Relaxed structures: P-3m1 MgI2(0001) on R-3m RbErS2(0001)

2 cells of MgI2(0001) on 2 of RbErS2(0001), with [11-20] along [11-20]; the film is strained by −3.8% and −3.8% in the plane and +2.2% along its normal. The learned potential PET-MAD placed the film on the substrate, for up to three pairs of terminations. DFT then relaxed up to 6 Å on each side of the interface, with the rest of the substrate held and the rest of the film rigid, and the same atoms of each slab alone.

The interface (6 Er, 12 I, 6 Mg, 6 Rb and 12 S atoms), relaxed in r2SCAN+rVV10:
42
Lattice="-1.9996 3.4635 0 -5.9989 -3.4635 0 0 0 56" pbc="T T F"
Rb -4.022 -0.013 6.671
S -2.006 -1.156 8.734
S -6 -1.152 8.754
Er -4.021 -2.319 10.247
Er -1.99 1.16 10.213
S -3.99 0.008 11.733
S -0.015 -0.006 11.733
Rb -5.999 -1.154 14.051
Rb -2 -1.154 14.051
S -3.999 -2.309 16.394
S -2 1.155 16.394
Er -3.999 0 17.855
Er 0 0 17.855
S -5.999 -1.154 19.316
S -2 -1.154 19.316
Rb -3.999 -2.309 21.659
Rb -2 1.155 21.659
S -5.993 -3.459 23.996
S -4.011 -0.006 24.003
Er -1.982 -1.144 25.448
Er -6.023 -1.167 25.468
S -4.007 -2.312 26.916
S -1.997 1.157 26.917
Rb -3.996 0.003 28.916
I -3.991 -2.301 32.029
I -1.969 1.177 32.004
Mg -1.971 -1.133 33.725
Mg -5.988 -1.144 33.76
I -5.981 -3.449 35.475
I -3.976 0.018 35.457
I -3.991 -2.302 39.049
I -1.991 1.162 39.049
Mg -5.992 -1.146 40.767
Mg -1.993 -1.146 40.767
I -5.992 -3.456 42.481
I -3.992 0.008 42.481
I -5.983 1.163 46.017
I -1.983 1.163 46.017
Mg -5.982 -1.145 47.726
Mg -1.983 -1.145 47.726
I -7.983 0.008 49.434
I -3.984 0.008 49.434

The strained slab of P-3m1 MgI2(0001) alone (12 I and 6 Mg atoms), relaxed in r2SCAN+rVV10:
18
Lattice="-1.9996 3.4635 0 -5.9989 -3.4635 0 0 0 30.72" pbc="T T F"
I -5.986 1.154 6.692
I -1.99 1.157 6.695
Mg -5.988 -1.152 8.403
Mg -3.99 2.313 8.405
I -7.988 0 10.113
I -3.989 0.002 10.114
I -3.991 -2.301 13.644
I -1.991 1.162 13.644
Mg -5.992 -1.146 15.361
Mg -1.993 -1.146 15.361
I -5.992 -3.455 17.076
I -3.992 0.008 17.076
I -5.982 1.163 20.612
I -1.983 1.163 20.612
Mg -5.982 -1.145 22.321
Mg -1.983 -1.145 22.321
I -7.982 0.009 24.029
I -3.983 0.009 24.029
